Relaxed structures from a DFT study of Ti at the coincidence interface of Mo(001) with TiN(001)

They can include metastable forms and reference structures, such as a clean host or a free molecule. Learned potentials proposed many of the starting structures, and made any amorphous part.

A slab (Mo74N36Ti37, net moment 1.8 μB), relaxed in r2SCAN with the first 26 atoms held:
147
Lattice="6.3013 6.3013 0 -6.3013 6.3013 0 0 0 35.49" pbc="T T F"
Ti 0.128 2.231 12.841
N -2.032 6.373 12.768
Ti 2.118 4.221 12.874
Ti 0.077 6.375 12.884
Ti -2.03 8.482 12.884
Ti 2.101 8.51 12.869
Ti 0.106 10.506 12.869
Ti -2.035 4.213 12.968
N -4.114 4.291 12.956
N 0.045 4.298 12.969
N 4.235 4.281 12.975
N 2.178 6.338 12.975
Ti -4.191 6.37 12.968
Ti 4.269 6.372 12.971
N 0.043 8.448 12.971
N -4.107 8.45 12.969
N 0.029 0.049 13.082
N -2.054 2.132 13.082
Mo -3.588 4.816 15.112
Mo -0.289 4.812 15.117
Mo 2.977 5.08 15.126
Mo -3.592 8.115 15.117
Mo -0.277 8.128 15.126
Mo -0.518 1.585 15.201
Mo 3.044 7.966 15.172
Mo -0.438 11.449 15.172
Ti 0.044 2.149 4.63
N 0.054 2.158 6.549
N -2.061 4.277 6.522
N 2.177 4.281 6.536
N -4.128 6.344 6.522
N 4.24 6.344 6.538
N 0.057 6.366 6.498
N -2.04 8.463 6.498
N 2.155 8.458 6.515
N 0.053 10.56 6.515
Ti -2.103 2.156 6.62
Ti 0.054 4.318 6.618
Ti -6.251 6.301 6.62
Ti -4.089 8.459 6.618
Ti -4.138 4.267 6.682
Ti 4.248 4.264 6.685
Ti -2.05 6.356 6.661
Ti 2.161 6.352 6.685
Ti 0.055 8.46 6.682
Ti 0.054 2.159 8.603
N 0.056 0.057 8.681
N -2.047 2.16 8.68
Ti -2.033 4.244 8.673
Ti 2.139 4.242 8.694
N -4.14 4.265 8.683
N 0.054 4.263 8.664
N 4.256 4.263 8.683
Ti -4.161 6.373 8.673
N -2.047 6.358 8.652
Ti 0.059 6.362 8.684
N 2.159 6.36 8.684
Ti 4.271 6.375 8.695
N -4.142 8.459 8.664
Ti -2.043 8.464 8.684
N 0.057 8.462 8.674
Ti 2.157 8.466 8.708
Ti 0.06 10.562 8.707
N 0.057 2.162 10.782
N -2.044 4.249 10.832
Ti -4.121 4.284 10.792
Ti 0.038 4.268 10.798
N 2.156 4.26 10.808
Ti 4.255 4.295 10.811
Ti -2.057 6.348 10.799
N -4.156 6.361 10.832
N 0.065 6.358 10.809
Ti 2.191 6.359 10.81
Ti -4.137 8.443 10.797
N -2.048 8.471 10.81
Ti 0.046 8.452 10.763
N 2.163 8.463 10.812
N 0.058 10.567 10.812
Ti 0.038 0.069 10.855
Ti -2.035 2.142 10.856
N 4.263 6.367 10.854
Mo 1.239 3.345 16.615
Mo -1.915 6.489 16.564
Mo 1.222 6.496 16.613
Mo -1.909 9.626 16.61
Mo 1.23 9.635 16.624
Mo -1.912 3.363 16.653
Mo -5.042 6.494 16.653
Mo 4.38 6.484 16.805
Mo -3.485 4.92 18.234
Mo -0.342 4.927 18.23
Mo 2.798 4.903 18.232
Mo -3.478 8.064 18.231
Mo -0.347 8.057 18.227
Mo 2.791 8.074 18.247
Mo -0.329 1.775 18.258
Mo -0.331 11.197 18.25
Mo -1.916 3.347 19.804
Mo 1.235 3.339 19.794
Mo -5.059 6.487 19.8
Mo -1.917 6.49 19.769
Mo 1.226 6.486 19.797
Mo -1.92 9.632 19.788
Mo 1.233 9.638 19.807
Mo 4.385 6.487 19.854
Mo -0.342 1.763 21.393
Mo -3.492 4.912 21.382
Mo -0.343 4.914 21.38
Mo 2.806 4.91 21.384
Mo -3.492 8.062 21.384
Mo -0.347 8.061 21.375
Mo 2.808 8.063 21.384
Mo -0.341 11.211 21.39
Mo 1.231 3.337 22.943
Mo -5.071 6.484 22.945
Mo -1.921 3.334 22.96
Mo -1.919 6.485 22.95
Mo 1.232 6.489 22.977
Mo 4.381 6.485 22.976
Mo -1.919 9.637 22.954
Mo 1.231 9.633 22.98
Mo -0.366 1.761 24.528
Mo -3.492 4.895 24.528
Mo -0.349 4.927 24.527
Mo 2.806 4.923 24.525
Mo -3.472 8.059 24.528
Mo -0.336 8.059 24.511
Mo 2.794 8.061 24.512
Mo -0.347 11.195 24.528
Mo -1.943 3.325 26.143
Mo 1.23 3.345 26.066
Mo -5.071 6.473 26.066
Mo -1.901 6.494 26.14
Mo 4.357 6.494 26.144
Mo -1.899 9.624 26.137
Mo 1.229 6.502 26.177
Mo 1.23 9.617 26.178
Mo -0.475 8.059 27.526
Mo 2.922 8.061 27.524
Mo -0.256 1.762 27.649
Mo -0.279 4.82 27.594
Mo 2.734 4.807 27.595
Mo -3.563 5.004 27.595
Mo -3.582 8.058 27.648
Mo -0.277 11.307 27.596
Mo 1.227 3.349 28.992
Mo -5.071 6.47 28.99
